Relaxed structures from a DFT study of atomic I adsorbed on Ru(0001) precovered with 11.8 O per nm²

They can include metastable forms and reference structures, such as a clean host or a free molecule. Learned potentials proposed many of the starting structures, and made any amorphous part.

A slab (IO12Ru64), relaxed in rev-vdW-DF2 with the first 32 atoms held:
77
Lattice="10.8425 0 0 -5.4212 9.3898 0 0 0 22.5" pbc="T T F"
Ru 0 1.565 6
Ru 2.711 1.565 6
Ru 5.421 1.565 6
Ru 8.132 1.565 6
Ru -1.355 3.912 6
Ru 1.355 3.912 6
Ru 4.066 3.912 6
Ru 6.777 3.912 6
Ru -2.711 6.26 6
Ru 0 6.26 6
Ru 2.711 6.26 6
Ru 5.421 6.26 6
Ru -4.066 8.607 6
Ru -1.355 8.607 6
Ru 1.355 8.607 6
Ru 4.066 8.607 6
Ru 1.355 0.783 8.138
Ru 4.066 0.783 8.138
Ru 6.777 0.783 8.138
Ru 9.487 0.783 8.138
Ru 0 3.13 8.138
Ru 2.711 3.13 8.138
Ru 5.421 3.13 8.138
Ru 8.132 3.13 8.138
Ru -1.355 5.477 8.138
Ru 1.355 5.477 8.138
Ru 4.066 5.477 8.138
Ru 6.777 5.477 8.138
Ru -2.711 7.825 8.138
Ru 0 7.825 8.138
Ru 2.711 7.825 8.138
Ru 5.421 7.825 8.138
Ru -0.02 1.568 10.248
Ru 1.345 3.918 10.242
Ru 0 6.256 10.241
Ru 2.705 1.568 10.294
Ru 5.427 1.578 10.277
Ru 8.135 1.555 10.259
Ru -1.359 3.917 10.302
Ru 4.072 3.916 10.259
Ru 6.764 3.928 10.259
Ru -2.727 6.249 10.252
Ru 5.428 6.25 10.261
Ru 2.703 6.264 10.29
Ru -4.066 8.614 10.286
Ru -1.361 8.608 10.29
Ru 1.359 8.616 10.257
Ru 4.054 8.624 10.262
Ru 3.998 0.743 12.421
Ru 1.407 0.761 12.424
Ru 2.716 3.133 12.409
Ru 8.156 3.149 12.414
Ru -0.004 3.156 12.396
Ru -1.34 5.467 12.395
Ru 0.007 7.831 12.405
Ru 5.424 7.829 12.395
Ru -2.707 7.892 12.421
Ru 6.777 0.762 12.465
Ru 9.492 0.797 12.453
Ru 5.405 3.146 12.467
Ru 1.318 5.458 12.474
Ru 4.075 5.475 12.488
Ru 6.787 5.481 12.453
Ru 2.708 7.839 12.492
O 5.356 1.53 13.61
O 0.043 1.595 13.604
O -2.667 6.29 13.602
O 8.165 1.626 13.673
O 1.331 3.856 13.674
O 4.03 3.864 13.699
O 6.843 3.917 13.675
O -0.064 6.271 13.673
O 2.694 6.252 13.671
O 5.472 6.321 13.676
O 1.29 8.605 13.702
O 4.142 8.627 13.674
I -2.73 9.381 14.72

A slab (IO12Ru64), relaxed in rev-vdW-DF2 with the first 32 atoms held:
77
Lattice="10.8425 0 0 -5.4212 9.3898 0 0 0 22.5" pbc="T T F"
Ru 0 1.565 6
Ru 2.711 1.565 6
Ru 5.421 1.565 6
Ru 8.132 1.565 6
Ru -1.355 3.912 6
Ru 1.355 3.912 6
Ru 4.066 3.912 6
Ru 6.777 3.912 6
Ru -2.711 6.26 6
Ru 0 6.26 6
Ru 2.711 6.26 6
Ru 5.421 6.26 6
Ru -4.066 8.607 6
Ru -1.355 8.607 6
Ru 1.355 8.607 6
Ru 4.066 8.607 6
Ru 1.355 0.783 8.138
Ru 4.066 0.783 8.138
Ru 6.777 0.783 8.138
Ru 9.487 0.783 8.138
Ru 0 3.13 8.138
Ru 2.711 3.13 8.138
Ru 5.421 3.13 8.138
Ru 8.132 3.13 8.138
Ru -1.355 5.477 8.138
Ru 1.355 5.477 8.138
Ru 4.066 5.477 8.138
Ru 6.777 5.477 8.138
Ru -2.711 7.825 8.138
Ru 0 7.825 8.138
Ru 2.711 7.825 8.138
Ru 5.421 7.825 8.138
Ru -0.006 6.261 10.242
Ru 5.423 6.259 10.245
Ru -0.011 1.571 10.268
Ru 2.706 1.567 10.296
Ru 5.424 1.573 10.269
Ru 8.128 1.568 10.273
Ru -1.36 3.911 10.258
Ru 1.338 3.914 10.269
Ru 4.077 3.914 10.267
Ru 6.772 3.912 10.261
Ru -2.717 6.244 10.272
Ru 2.708 6.261 10.289
Ru -4.077 8.616 10.263
Ru -1.352 8.616 10.261
Ru 1.354 8.617 10.261
Ru 4.058 8.618 10.264
Ru -2.714 7.832 12.304
Ru 1.414 0.738 12.425
Ru 4.001 0.734 12.422
Ru 2.71 3.123 12.411
Ru -1.388 5.524 12.409
Ru 6.81 5.522 12.412
Ru -0.039 7.807 12.389
Ru 5.457 7.81 12.389
Ru 6.761 0.766 12.464
Ru 9.493 0.767 12.464
Ru 0.015 3.136 12.468
Ru 5.403 3.133 12.47
Ru 8.128 3.156 12.473
Ru 1.342 5.482 12.507
Ru 4.081 5.482 12.505
Ru 2.708 7.823 12.488
O 0.071 1.523 13.63
O 5.342 1.52 13.632
O 8.129 1.569 13.677
O 1.386 3.857 13.685
O 4.034 3.858 13.686
O -1.37 3.984 13.662
O 6.787 3.983 13.668
O -0.121 6.325 13.69
O 2.711 6.27 13.706
O 5.543 6.328 13.69
O 1.267 8.591 13.665
O 4.151 8.592 13.664
I -2.711 9.118 14.667

A slab (IO12Ru64), relaxed in rev-vdW-DF2 with the first 32 atoms held:
77
Lattice="10.8425 0 0 -5.4212 9.3898 0 0 0 22.5" pbc="T T F"
Ru 0 1.565 6
Ru 2.711 1.565 6
Ru 5.421 1.565 6
Ru 8.132 1.565 6
Ru -1.355 3.912 6
Ru 1.355 3.912 6
Ru 4.066 3.912 6
Ru 6.777 3.912 6
Ru -2.711 6.26 6
Ru 0 6.26 6
Ru 2.711 6.26 6
Ru 5.421 6.26 6
Ru -4.066 8.607 6
Ru -1.355 8.607 6
Ru 1.355 8.607 6
Ru 4.066 8.607 6
Ru 1.355 0.783 8.138
Ru 4.066 0.783 8.138
Ru 6.777 0.783 8.138
Ru 9.487 0.783 8.138
Ru 0 3.13 8.138
Ru 2.711 3.13 8.138
Ru 5.421 3.13 8.138
Ru 8.132 3.13 8.138
Ru -1.355 5.477 8.138
Ru 1.355 5.477 8.138
Ru 4.066 5.477 8.138
Ru 6.777 5.477 8.138
Ru -2.711 7.825 8.138
Ru 0 7.825 8.138
Ru 2.711 7.825 8.138
Ru 5.421 7.825 8.138
Ru 2.696 1.567 10.24
Ru 8.138 1.565 10.241
Ru 4.057 3.924 10.24
Ru 6.775 3.927 10.243
Ru -1.368 8.602 10.243
Ru 1.359 8.602 10.241
Ru -0.008 1.556 10.273
Ru 5.415 1.569 10.313
Ru -1.359 3.916 10.296
Ru 1.348 3.917 10.292
Ru -2.726 6.269 10.273
Ru -0.005 6.262 10.296
Ru 2.715 6.272 10.273
Ru 5.419 6.26 10.278
Ru -4.066 8.61 10.278
Ru 4.058 8.612 10.277
Ru 4.093 0.803 12.407
Ru 6.746 0.801 12.404
Ru 2.733 3.118 12.387
Ru 5.418 3.098 12.407
Ru 8.103 3.116 12.39
Ru -0.003 3.203 12.433
Ru -1.304 5.448 12.436
Ru 1.291 5.444 12.433
Ru -0.002 7.857 12.39
Ru 1.37 0.8 12.468
Ru 9.465 0.796 12.468
Ru 4.059 5.456 12.468
Ru 6.776 5.458 12.469
Ru -2.693 7.837 12.469
Ru 2.688 7.838 12.468
Ru 5.417 7.828 12.499
O -0.004 1.651 13.631
O -2.644 6.223 13.637
O 2.634 6.221 13.631
O 2.75 1.61 13.664
O 8.086 1.607 13.666
O 4.048 3.857 13.664
O 6.788 3.856 13.665
O 5.417 6.244 13.689
O -4.053 8.621 13.689
O -1.3 8.627 13.665
O 1.296 8.627 13.666
O 4.047 8.619 13.693
I -0.002 4.698 14.732

A slab (IO12Ru64), relaxed in rev-vdW-DF2 with the first 32 atoms held:
77
Lattice="10.8425 0 0 -5.4212 9.3898 0 0 0 22.5" pbc="T T F"
Ru 0 1.565 6
Ru 2.711 1.565 6
Ru 5.421 1.565 6
Ru 8.132 1.565 6
Ru -1.355 3.912 6
Ru 1.355 3.912 6
Ru 4.066 3.912 6
Ru 6.777 3.912 6
Ru -2.711 6.26 6
Ru 0 6.26 6
Ru 2.711 6.26 6
Ru 5.421 6.26 6
Ru -4.066 8.607 6
Ru -1.355 8.607 6
Ru 1.355 8.607 6
Ru 4.066 8.607 6
Ru 1.355 0.783 8.138
Ru 4.066 0.783 8.138
Ru 6.777 0.783 8.138
Ru 9.487 0.783 8.138
Ru 0 3.13 8.138
Ru 2.711 3.13 8.138
Ru 5.421 3.13 8.138
Ru 8.132 3.13 8.138
Ru -1.355 5.477 8.138
Ru 1.355 5.477 8.138
Ru 4.066 5.477 8.138
Ru 6.777 5.477 8.138
Ru -2.711 7.825 8.138
Ru 0 7.825 8.138
Ru 2.711 7.825 8.138
Ru 5.421 7.825 8.138
Ru -1.355 3.905 10.232
Ru 1.351 3.905 10.247
Ru 2.716 6.267 10.247
Ru 1.362 8.611 10.232
Ru 0.001 1.576 10.28
Ru 2.701 1.573 10.265
Ru 5.42 1.57 10.27
Ru 8.12 1.572 10.282
Ru 4.062 3.914 10.29
Ru 6.771 3.911 10.27
Ru -2.724 6.266 10.268
Ru -0.001 6.261 10.316
Ru 5.41 6.264 10.265
Ru -4.07 8.61 10.251
Ru -1.367 8.616 10.268
Ru 4.057 8.601 10.28
Ru 1.305 0.799 12.417
Ru 6.814 0.79 12.415
Ru 9.485 0.784 12.369
Ru -0.013 3.121 12.396
Ru 8.144 3.094 12.415
Ru -1.336 5.498 12.413
Ru 1.326 5.494 12.407
Ru -0.008 7.798 12.414
Ru 2.712 7.841 12.396
Ru 5.382 7.86 12.417
Ru 4.06 0.787 12.509
Ru 2.676 3.12 12.483
Ru 5.449 3.114 12.482
Ru 4.057 5.512 12.483
Ru 6.769 5.48 12.509
Ru -2.69 7.813 12.474
O -1.338 3.891 13.635
O -4.135 8.647 13.65
O 1.383 8.604 13.635
O 5.495 1.55 13.687
O 2.618 1.554 13.697
O 1.279 3.933 13.664
O 4.061 3.915 13.669
O 6.827 3.856 13.687
O -2.652 6.25 13.689
O 2.655 6.316 13.664
O 5.384 6.346 13.697
O -1.317 8.562 13.69
I 9.445 0.807 14.988
